Relaxed structures from a DFT study of gaseous Co2(CO)8; name: dicobalt octacarbonyl

They can include metastable forms and fragments. An ion may have rearranged or come apart. Learned potentials proposed many of the starting structures.

The neutral form of (Co(CO)4)2 (8 C, 2 Co and 8 O atoms, singlet), relaxed in ωB97X-D3(BJ):
18
pbc="F F F"
Co -0.324 -1.077 -0.578
C -1.538 -0.931 0.725
O -2.345 -0.904 1.533
C -1.483 -1.158 -1.967
O -2.205 -1.254 -2.842
C 0.325 -2.701 -0.111
O 0.709 -3.741 0.147
C 1.099 -0.522 -1.502
O 2.002 -0.231 -2.14
Co 0.323 1.076 0.579
C -0.824 1.614 -0.679
O -1.548 2.032 -1.458
C -0.563 1.76 2.002
O -1.089 2.228 2.896
C 1.727 2.099 0.07
O 2.6 2.771 -0.216
C 1.255 -0.163 1.465
O 1.881 -0.898 2.077

The cation of (Co(CO)4)2 (8 C, 2 Co and 8 O atoms, charge +1, doublet), relaxed in ωB97X-D3(BJ):
18
pbc="F F F"
Co 0.748 0.286 0.931
C -0.397 -0.653 2.095
O -1.082 -1.217 2.793
C 1.234 0.909 -0.727
O 1.815 1.434 -1.559
C 0.945 1.941 1.902
O 1.037 2.92 2.449
C 2.446 -0.483 1.43
O 3.433 -0.953 1.698
Co -0.777 -0.294 -0.962
C -1.574 1.263 -0.474
O -2.075 2.23 -0.166
C 0.289 -1.762 -1.02
O 0.948 -2.682 -1.052
C -0.772 0.039 -2.793
O -0.801 0.222 -3.906
C -2.253 -1.295 -0.455
O -3.165 -1.906 -0.186

The anion of (Co(CO)4)2 (8 C, 2 Co and 8 O atoms, charge -1, doublet), relaxed in ωB97X-D3(BJ):
18
pbc="F F F"
Co -0.369 -1.302 -0.7
C -1.528 -0.996 0.672
O -2.323 -0.925 1.501
C -1.497 -1.419 -2.075
O -2.222 -1.532 -2.963
C 0.293 -2.894 -0.248
O 0.703 -3.937 0.017
C 1.077 -0.543 -1.507
O 1.988 -0.186 -2.113
Co 0.368 1.3 0.701
C -0.843 1.634 -0.618
O -1.597 1.987 -1.412
C -0.472 2.015 2.102
O -0.995 2.504 3.004
C 1.746 2.302 0.178
O 2.63 2.973 -0.13
C 1.222 -0.099 1.498
O 1.822 -0.88 2.092
